Relaxed structures: amorphous Hf57Al43 oxynitride with 25% N

A learned potential made each cell by melting and quenching, and DFT then relaxed it at 0 K.

A cell of the glass, with its volume free (Al17Hf22N15O47), relaxed in r2SCAN+rVV10:
101
Lattice="10.7684 0 0 0 10.7684 0 0 0 10.7684" pbc="T T T"
Hf 5.471 2.699 0.119
N 8.503 0.47 0.153
O 8.952 3.256 0.208
O 2.973 0.886 0.318
O 10.061 5.668 0.252
O 6.269 9.045 0.394
N 2.549 5.369 0.504
N 6.216 4.637 0.738
Hf 10.126 1.506 0.776
Al 9.724 7.314 0.765
O 7.964 6.89 0.935
Hf 8.2 4.843 1.254
O 4.717 7.203 1.398
Hf 6.978 10.637 1.352
N 0.466 10.515 1.48
O 4.014 3.178 1.648
Hf 1.935 3.714 1.678
O 3.762 9.86 1.685
Al 2.281 0.202 1.86
O 6.116 1.715 1.882
Hf 4.558 5.214 1.886
O 10.656 7.609 2.284
Al 4.617 8.604 2.532
O 1.847 1.849 2.566
O 0.353 4.663 2.581
O 9.577 2.198 2.711
O 8.441 10.248 2.89
O 5.994 9.601 2.971
Al 5.122 2.54 3.183
O 2.776 5.219 3.162
Hf 10.704 9.501 3.214
O 8.22 4.676 3.254
O 2.013 10.294 3.536
Hf 1.111 6.374 3.623
N 5.215 4.365 3.652
O 6.634 6.947 4.007
Hf 8.363 1.305 4.12
Hf 10.022 3.84 4.121
O 3.926 8.188 4.118
Hf 7.283 8.778 4.231
O 6.403 1.764 4.369
O 1.113 8.261 4.497
Hf 1.935 1.485 4.561
N 3.828 2.262 4.594
O 10.358 0.292 4.66
N 9.246 8.51 4.775
Hf 6.554 5.147 4.932
O 10.353 5.796 4.861
Al 2.569 9.191 4.898
N 1.054 3.257 5.078
Hf 3.426 4.487 5.073
O 8.869 2.75 5.307
O 2.091 6.081 5.431
Al 9.288 6.952 5.636
O 7.863 10.613 5.633
Al 5.271 1.958 5.725
Al 4.689 7.622 5.739
Al 9.571 9.986 5.798
O 2.37 10.751 5.909
O 6.164 8.68 5.996
N 4.902 5.838 6.089
O 8.008 5.866 6.229
O 5.836 3.419 6.525
O 3.478 8.673 6.517
O 5.15 0.424 6.661
Al 6.589 10.187 6.801
Al 1.211 3.402 6.915
N 2.965 3.97 7.097
Hf 0.904 6.25 7.135
Al 3.573 10.351 7.096
N 9.831 7.3 7.397
O 10.084 10.191 7.44
O 1.144 1.826 7.703
N 0.167 4.547 7.921
Hf 4.695 4.481 7.878
Al 8.411 6.146 7.927
Al 10.516 0.934 8.239
O 7.403 10.233 8.33
O 9.049 1.801 8.548
O 3.361 0.108 8.714
Hf 9.064 8.803 8.666
O 7.527 7.464 8.831
N 1.702 6.57 8.876
O 8.008 4.908 8.98
O 6.822 2.553 9.343
Al 8.429 3.297 9.263
Al 7.476 0.868 9.431
O 4.856 5.876 9.39
Hf 2.355 1.845 9.475
O 4.049 3.013 9.468
O 4.675 8.302 9.455
O 0.52 0.431 9.737
Hf 0.783 4.961 9.916
Hf 3.137 6.994 10.106
N 10.088 8.539 10.282
O 5.779 0.612 10.376
Hf 6.25 7.149 10.402
Hf 4.22 9.994 10.421
O 2.314 8.878 10.524
Al 0.712 9.637 10.64
N 1.028 2.978 10.71

A cell of the glass, with its volume free (Al16Hf23N16O46), relaxed in r2SCAN+rVV10:
101
Lattice="10.6334 0 0 0 10.6334 0 0 0 10.6334" pbc="T T T"
Hf 6.517 5.131 0.058
O 2.229 4.217 0.243
O 7.503 1.769 0.518
O 10.417 5.417 0.54
Hf 3.425 5.648 0.837
N 4.489 8.662 1.038
N 10.204 0.306 1.095
Al 0.687 1.84 1.18
O 6.943 6.857 1.223
O 7.638 9.501 1.197
Hf 3.405 10.59 1.16
Al 8.392 0.433 1.27
O 7.902 4.257 1.431
O 9.962 8.111 1.353
N 1.763 9.339 1.415
N 5.213 4.102 1.455
O 5.167 1.366 1.754
N 2.364 1.666 1.833
Al 9.587 4.46 1.773
Al 0.214 6.657 1.801
Al 5.81 7.901 2.111
O 10.375 2.958 2.202
N 1.948 6.356 2.236
Hf 6.992 2.718 2.467
O 4.581 6.558 2.536
Hf 2.978 8.089 2.727
Hf 10.585 9.714 2.9
N 8.172 1.041 3.015
Hf 3.777 2.387 2.963
Al 5.056 4.918 3.23
N 9.994 5.671 3.167
O 3.651 10.081 3.189
O 3.334 4.34 3.486
O 6.188 8.738 3.584
Al 7.282 10.144 3.696
O 0.575 0.704 3.791
O 5.63 3.136 3.941
O 8.239 3.563 3.931
Hf 1.392 4.971 3.876
O 1.126 8.425 3.883
O 8.896 9.33 4.14
Hf 9.731 2.172 4.152
O 6.268 5.653 4.32
Hf 8.416 5.526 4.519
O 6.073 0.42 4.653
O 3.558 1.581 4.834
O 3.635 7.893 4.782
N 0.827 3.275 4.941
Hf 4.389 9.938 5.038
Hf 1.632 1.323 5.575
O 1.446 5.94 5.565
O 7.841 7.208 5.643
Hf 5.604 2.148 5.846
Hf 1.812 8.084 5.774
Al 8.801 8.665 5.778
O 10.013 1.132 5.9
Hf 5.774 6.824 5.945
O 9.282 4.904 6.117
N 2.449 10.045 6.12
O 10.37 8.261 6.436
O 5.585 8.745 6.357
O 7.42 2.025 6.618
O 4.72 3.602 6.726
O 7.957 9.861 6.787
Hf 0.729 4.344 6.91
O 4.786 0.522 6.963
Al 8.693 0.86 7.001
O 4.205 6.305 7.171
O 6.617 5.49 7.327
N 1.754 1.945 7.575
O 1.844 7.716 7.794
Al 4.999 4.823 7.937
Hf 6.195 9.907 7.922
O 9.957 3.288 8.002
Al 0.048 7.549 8.039
Hf 8.555 4.883 8.083
Hf 2.99 10.581 8.115
N 2.219 4.754 8.3
N 10.415 5.797 8.334
Al 2.983 6.499 8.513
Al 0.123 1.727 8.597
O 4.29 9.141 8.731
N 9.197 0.838 8.755
O 6.403 0.992 9.038
O 1.272 10.322 9.033
Hf 2.643 2.973 9.271
O 4.711 3.644 9.349
Al 7.926 1.908 9.381
O 7.409 3.625 9.365
O 9.806 8.349 9.355
O 6.667 8.592 9.413
O 7.982 6.149 9.642
Al 0.953 5.334 9.791
N 4.765 6.236 9.818
N 3.681 1.101 9.883
Al 4.993 8.096 9.999
O 0.798 2.336 10.112
O 2.104 6.706 10.131
Hf 5.357 2.059 10.408
Hf 8.211 7.941 10.62
Hf 0.404 9.502 10.557

A cell of the glass, with its volume free (Al17Hf21N15O45), relaxed in r2SCAN+rVV10:
98
Lattice="10.5797 0 0 0 10.5797 0 0 0 10.5797" pbc="T T T"
O 8.827 0.928 0.025
N 5.283 1.695 0.126
O 0.295 10.101 0.052
N 2.45 8.55 0.514
Al 4.327 8.777 0.644
Hf 8.761 9.565 0.743
O 0.362 3.956 1.005
N 3.4 4.17 1.101
Hf 2.746 6.292 1.06
Al 7.718 3.992 1.448
N 6.089 4.956 1.446
Al 6.004 6.799 1.392
N 3.004 1.006 1.504
O 8.925 5.348 1.643
Hf 1.621 10.138 1.642
Hf 1.981 2.892 1.659
O 5.197 9.99 1.73
Al 4.837 1.201 1.898
N 7.408 7.901 1.902
N 4.338 7.367 2.017
O 10.169 8.597 2.267
Al 4.714 4.176 2.391
O 7.786 10.462 2.477
O 8.757 2.927 2.61
Al 10.102 4.195 2.652
O 1.69 6.24 2.689
Hf 9.044 7.031 2.814
Al 6.457 9.281 2.783
O 0.171 0.51 2.908
N 5.131 2.548 3.115
O 2.392 9.311 3.305
O 1.177 3.732 3.43
Al 3.816 8.305 3.514
Hf 8.858 1.08 3.71
O 3.913 4.802 3.82
O 9.544 5.278 3.999
N 5.376 9.118 4.291
Hf 0.525 9.376 4.263
Hf 2.112 5.444 4.467
O 8.205 7.4 4.66
O 3.405 7.182 4.899
O 0.575 7.512 4.858
Hf 5.04 3.502 5.004
O 7.086 3.599 5.146
O 7.236 1.084 5.176
N 9.423 10.024 5.157
O 9.591 2.04 5.372
Hf 8.078 5.353 5.371
O 6.085 5.854 5.475
Hf 5.218 7.576 5.777
Hf 5.591 0.166 5.877
N 4.361 1.783 5.877
Al 8.44 8.68 5.888
O 1.443 10.326 5.858
Al 8.064 2.498 6.154
Al 0.021 0.858 6.304
N 3.396 4.432 6.393
O 0.995 5.538 6.358
Al 0.458 7.235 6.574
O 6.808 8.888 6.592
O 0.959 2.464 6.836
N 9.002 4.342 6.812
O 4.216 9.385 6.772
Hf 2.98 2.518 7.126
O 9.366 7.604 7.099
Al 2.506 9.633 7.152
Al 0.201 4.032 7.29
O 4.604 7.131 7.696
Hf 2.829 5.805 7.796
N 1.694 7.958 7.784
O 10.08 0.351 7.891
O 7.665 2.265 7.873
O 6.001 0.381 7.955
O 2.495 0.529 8.155
O 7.043 7.194 8.541
O 1.368 4.63 8.606
Hf 5.841 9.044 8.576
Hf 8.052 4.097 8.727
O 6.099 4.739 8.665
Al 8.733 7.187 8.738
O 3.87 2.804 8.884
Al 5.494 6.348 8.998
O 10.006 3.263 9.093
O 9.304 5.641 9.315
Hf 10.466 1.331 9.504
Hf 7.009 1.246 9.603
O 3.878 5.621 9.586
O 4.316 9.767 9.708
Hf 0.964 8.248 9.753
Hf 3.451 1.054 9.906
O 9.464 8.207 9.932
Al 0.197 4.781 9.994
O 7.174 9.746 9.981
O 1.589 1.998 10.322
Hf 5.154 3.771 10.25
O 5.459 7.577 10.341
N 7.367 3.205 10.42
O 1.05 6.368 10.432

A cell of the glass, with its volume free (Al16Hf23N16O46), relaxed in r2SCAN+rVV10:
101
Lattice="10.699 0 0 0 10.699 0 0 0 10.699" pbc="T T T"
Hf 8.943 0.722 0.201
O 9.679 2.771 0.158
O 2.945 9.85 0.209
Hf 10.269 6.577 0.29
O 7.124 7.784 0.298
Al 8.231 3.73 0.466
N 1.648 7.181 0.625
Hf 3.061 1.273 0.907
Al 4.348 4.584 0.938
O 7.307 2.111 1.016
N 4.631 2.806 0.968
O 5.945 5.419 1.019
Hf 1.299 9.22 1.034
O 7.973 10.256 1.782
O 4.793 0.54 1.944
N 9.781 7.686 2.014
Hf 7.787 8.261 2.005
O 1.974 2.609 2.1
O 8.327 4.392 2.146
O 3.227 5.145 2.103
O 1.774 0.214 2.267
O 9.862 1.031 2.324
Hf 5.864 2.175 2.571
Al 6.868 5.343 2.569
Hf 2.984 7.047 2.688
N 4.656 8.264 2.708
Al 0.714 1.633 3.008
O 1.689 8.662 2.989
Al 4.955 9.966 3.101
O 5.829 4.138 3.255
Hf 1.867 4.212 3.382
N 7.093 6.906 3.452
Al 8.923 3.628 3.641
Hf 8.458 0.344 3.66
O 7.735 2.249 3.832
N 10.691 3.314 3.804
O 6.511 10.361 3.945
N 1.446 6.232 3.968
Hf 0.011 7.724 3.974
Al 2.111 10.115 4.017
Al 5.407 7.422 4.16
O 3.808 10.467 4.37
O 5.045 2.106 4.453
O 4.009 6.366 4.468
O 9.695 9.677 4.456
N 1.395 0.973 4.783
O 8.067 4.625 4.84
Al 3.39 1.641 5.046
N 2.615 3.418 5.048
Hf 6.221 3.714 5.268
O 1.317 9.095 5.353
O 9.767 6.908 5.498
Hf 7.704 6.621 5.644
Al 0.068 10.469 5.743
Hf 0.612 2.908 5.822
N 6.122 8.111 5.75
O 9.772 1.321 5.862
Hf 2.468 6.103 5.934
Hf 5.682 10.15 6.124
O 0.821 4.875 6.349
N 6.081 5.364 6.418
O 3.437 8.026 6.465
O 4.106 1.006 6.589
N 7.461 10.697 6.802
O 7.039 2.84 6.878
Al 1.868 8.835 7.106
Hf 8.552 1.62 7.444
Hf 5.069 7.345 7.44
O 0.128 9.739 7.418
O 1.445 2.338 7.611
O 3.583 5.591 7.583
Hf 10.328 5.988 7.557
N 8.33 6.419 7.611
N 1.384 7.114 7.592
N 9.52 3.682 7.773
Hf 7.538 4.604 7.932
N 5.485 9.329 8.184
O 2.635 10.088 8.207
Hf 3.093 1.41 8.265
Al 7.117 10.048 8.533
O 4.611 2.96 8.58
Al 4.537 4.683 8.676
O 9.87 1.184 8.954
O 5.908 5.844 8.965
Al 10.127 9.441 9.018
Hf 0.219 2.978 9.227
O 3.799 7.756 9.28
O 7.294 0.984 9.363
Hf 2.296 6.479 9.429
O 10.256 7.686 9.422
Al 3.958 9.535 9.361
O 0.536 5.121 9.532
O 8.483 9.646 9.528
O 7.058 3.69 9.741
O 4.389 0.668 9.766
O 1.989 1.989 10.039
Hf 5.798 2.128 10.069
O 3.575 5.005 10.111
Al 6.859 6.203 10.412
O 8.523 5.476 10.546
O 10.64 10.162 10.642

A cell of the glass, with its volume free (Al17Hf21N15O45), relaxed in r2SCAN+rVV10:
98
Lattice="10.5081 0 0 0 10.5081 0 0 0 10.5081" pbc="T T T"
Al 1.47 5.176 0.076
Hf 3.73 7.82 0.182
Hf 1.968 1.951 0.345
Hf 5.948 5.526 0.39
N 5.635 10.489 0.545
Al 0.941 9.588 0.609
N 0.176 0.691 0.739
Hf 6.314 2.017 0.735
O 2.759 9.532 0.755
O 3.979 5.964 0.983
Al 9.012 7.674 1.026
O 8.301 1.698 1.191
O 7.615 8.648 1.399
O 0.106 8.347 1.539
O 0.786 2.883 1.616
O 6.136 3.891 1.721
N 1.41 5.364 1.909
O 2.831 1.216 2.128
Al 9.889 1.767 2.146
O 6.582 6.348 2.103
O 4.743 8.375 2.081
O 9.187 6.337 2.183
Hf 4.424 10.379 2.191
Al 3.071 5.858 2.492
Al 6.452 8.084 2.621
O 5.544 1.782 2.835
Hf 7.91 4.894 2.895
Al 0.641 4.047 2.967
Hf 0.559 6.976 3.034
N 9.343 3.433 3.155
Al 5.113 3.53 3.443
O 6.204 9.976 3.471
O 0.134 0.791 3.632
Al 1.872 1.293 3.625
O 4.107 5.015 3.613
N 2.518 7.229 3.632
O 1.763 3.04 4.024
Al 6.653 1.175 4.123
O 6.597 3.919 4.284
O 6.907 7.689 4.293
O 0.357 5.193 4.389
O 2.963 0.357 4.631
O 10.106 7.563 4.795
O 8.185 1.673 4.948
O 4.226 2.887 4.895
O 8.225 5.6 4.86
Hf 3.8 6.701 5.181
Al 2.737 3.712 5.321
Hf 9.407 3.615 5.355
Al 8.367 7.376 5.369
Hf 6.365 9.294 5.502
Hf 9.797 0.459 5.582
N 5.928 0.772 5.753
Al 6.804 4.877 5.796
N 8.344 9.243 5.933
O 2.547 5.308 5.968
Hf 0.796 6.461 6.042
Hf 3.967 1.276 6.141
N 0.065 2.229 6.235
O 5.327 5.64 6.299
N 4.874 8.179 6.286
O 2.336 7.724 6.387
N 7.805 3.837 6.911
O 10.354 4.809 6.922
O 0.28 9.834 6.918
O 2.687 2.932 6.985
Hf 7.148 1.911 7.237
N 7.718 6.952 7.316
Al 3.443 8.739 7.257
O 10.39 7.334 7.622
O 8.734 0.662 7.659
N 5.121 2.098 7.756
N 3.188 10.466 7.786
Hf 5.728 7.036 7.926
Hf 8.949 8.919 7.894
Hf 0.717 3.211 7.992
Al 1.375 10.333 8.166
Hf 8.795 5.257 8.497
O 6.209 9.469 8.507
Hf 3.971 3.54 8.706
O 3.894 7.92 8.73
O 0.957 1.344 8.934
Hf 4.882 0.52 9.045
O 9.493 3.118 9.013
O 5.029 5.236 8.993
Al 0.418 7.271 9.317
O 7.065 1.744 9.385
O 0.788 9.108 9.372
O 0.117 5.429 9.453
N 2.113 3.717 9.649
O 8.454 9.806 9.747
Hf 9.188 1.214 9.776
O 9.161 7.379 9.808
O 7.622 4.945 10.042
O 5.941 7.499 10.148
O 1.937 6.909 10.207
N 4.269 2.19 10.285
Al 6.842 9.196 10.313
